Relaxed structures: Ba2BiBr

Biaxial strain was applied to Ba2BiBr in the (0001) plane. Positive strain is tensile. Indices refer to the conventional cell of the ordered crystal (R-3m). The atoms and the rest of the lattice relaxed, so that the only stress is the imposed one.

Ba2BiBr (R-3m), relaxed in PBEsol (GPAW):
{"group": "R-3m", "cell": {"a": 5.009, "c": 22.979}, "sites": [["Ba", "6c", 0, 0, 0.2531], ["Bi", "3a", 0, 0, 0], ["Br", "3b", 0, 0, 0.5]]}

Ba2BiBr (R-3m), relaxed in WC (Quantum ESPRESSO):
{"group": "R-3m", "cell": {"a": 5.002, "c": 22.831}, "sites": [["Ba", "6c", 0, 0, 0.253], ["Bi", "3a", 0, 0, 0], ["Br", "3b", 0, 0, 0.5]]}

Ba2BiBr (R-3m), -1% biaxial strain in the (0001) plane, relaxed in HSE06 (VASP):
{"group": "R-3m", "cell": {"a": 5.016, "c": 23.95}, "sites": [["Ba", "6c", 0, 0, 0.2556], ["Bi", "3a", 0, 0, 0], ["Br", "3b", 0, 0, 0.5]]}

Ba2BiBr (R-3m), -1% biaxial strain in the (0001) plane, relaxed in PBEsol (GPAW):
{"group": "R-3m", "cell": {"a": 4.959, "c": 23.293}, "sites": [["Ba", "6c", 0, 0, 0.2533], ["Bi", "3a", 0, 0, 0], ["Br", "3b", 0, 0, 0.5]]}

Ba2BiBr (R-3m), -1% biaxial strain in the (0001) plane, relaxed in r2SCAN (VASP):
{"group": "R-3m", "cell": {"a": 5.028, "c": 23.695}, "sites": [["Ba", "6c", 0, 0, 0.2546], ["Bi", "3a", 0, 0, 0], ["Br", "3b", 0, 0, 0.5]]}

Ba2BiBr (R-3m), -2% biaxial strain in the (0001) plane, relaxed in HSE06 (VASP):
{"group": "R-3m", "cell": {"a": 4.965, "c": 24.207}, "sites": [["Ba", "6c", 0, 0, 0.2557], ["Bi", "3a", 0, 0, 0], ["Br", "3b", 0, 0, 0.5]]}

Ba2BiBr (R-3m), -2% biaxial strain in the (0001) plane, relaxed in PBEsol (GPAW):
{"group": "R-3m", "cell": {"a": 4.909, "c": 23.595}, "sites": [["Ba", "6c", 0, 0, 0.2535], ["Bi", "3a", 0, 0, 0], ["Br", "3b", 0, 0, 0.5]]}

Ba2BiBr (R-3m), -2% biaxial strain in the (0001) plane, relaxed in r2SCAN (VASP):
{"group": "R-3m", "cell": {"a": 4.978, "c": 23.975}, "sites": [["Ba", "6c", 0, 0, 0.2547], ["Bi", "3a", 0, 0, 0], ["Br", "3b", 0, 0, 0.5]]}

Ba2BiBr (R-3m), -3% biaxial strain in the (0001) plane, relaxed in HSE06 (VASP):
{"group": "R-3m", "cell": {"a": 4.914, "c": 24.463}, "sites": [["Ba", "6c", 0, 0, 0.2557], ["Bi", "3a", 0, 0, 0], ["Br", "3b", 0, 0, 0.5]]}

Ba2BiBr (R-3m), -3% biaxial strain in the (0001) plane, relaxed in PBEsol (GPAW):
{"group": "R-3m", "cell": {"a": 4.859, "c": 23.888}, "sites": [["Ba", "6c", 0, 0, 0.2536], ["Bi", "3a", 0, 0, 0], ["Br", "3b", 0, 0, 0.5]]}

Ba2BiBr (R-3m), -3% biaxial strain in the (0001) plane, relaxed in r2SCAN (VASP):
{"group": "R-3m", "cell": {"a": 4.927, "c": 24.25}, "sites": [["Ba", "6c", 0, 0, 0.2548], ["Bi", "3a", 0, 0, 0], ["Br", "3b", 0, 0, 0.5]]}

Ba2BiBr (R-3m), -3% biaxial strain in the (0001) plane, relaxed in WC (Quantum ESPRESSO):
{"group": "R-3m", "cell": {"a": 4.852, "c": 23.771}, "sites": [["Ba", "6c", 0, 0, 0.2535], ["Bi", "3a", 0, 0, 0], ["Br", "3b", 0, 0, 0.5]]}

Ba2BiBr (R-3m), -3% biaxial strain in the (0001) plane, other dimensions held, relaxed in HSE06 (VASP):
{"group": "R-3m", "cell": {"a": 4.914, "c": 23.677}, "sites": [["Ba", "6c", 0, 0, 0.2543], ["Bi", "3a", 0, 0, 0], ["Br", "3b", 0, 0, 0.5]]}

Ba2BiBr (R-3m), -3% biaxial strain in the (0001) plane, other dimensions held, relaxed in PBEsol (GPAW):
{"group": "R-3m", "cell": {"a": 4.859, "c": 22.973}, "sites": [["Ba", "6c", 0, 0, 0.2518], ["Bi", "3a", 0, 0, 0], ["Br", "3b", 0, 0, 0.5]]}

Ba2BiBr (R-3m), -3% biaxial strain in the (0001) plane, other dimensions held, relaxed in r2SCAN (VASP):
{"group": "R-3m", "cell": {"a": 4.927, "c": 23.397}, "sites": [["Ba", "6c", 0, 0, 0.2532], ["Bi", "3a", 0, 0, 0], ["Br", "3b", 0, 0, 0.5]]}
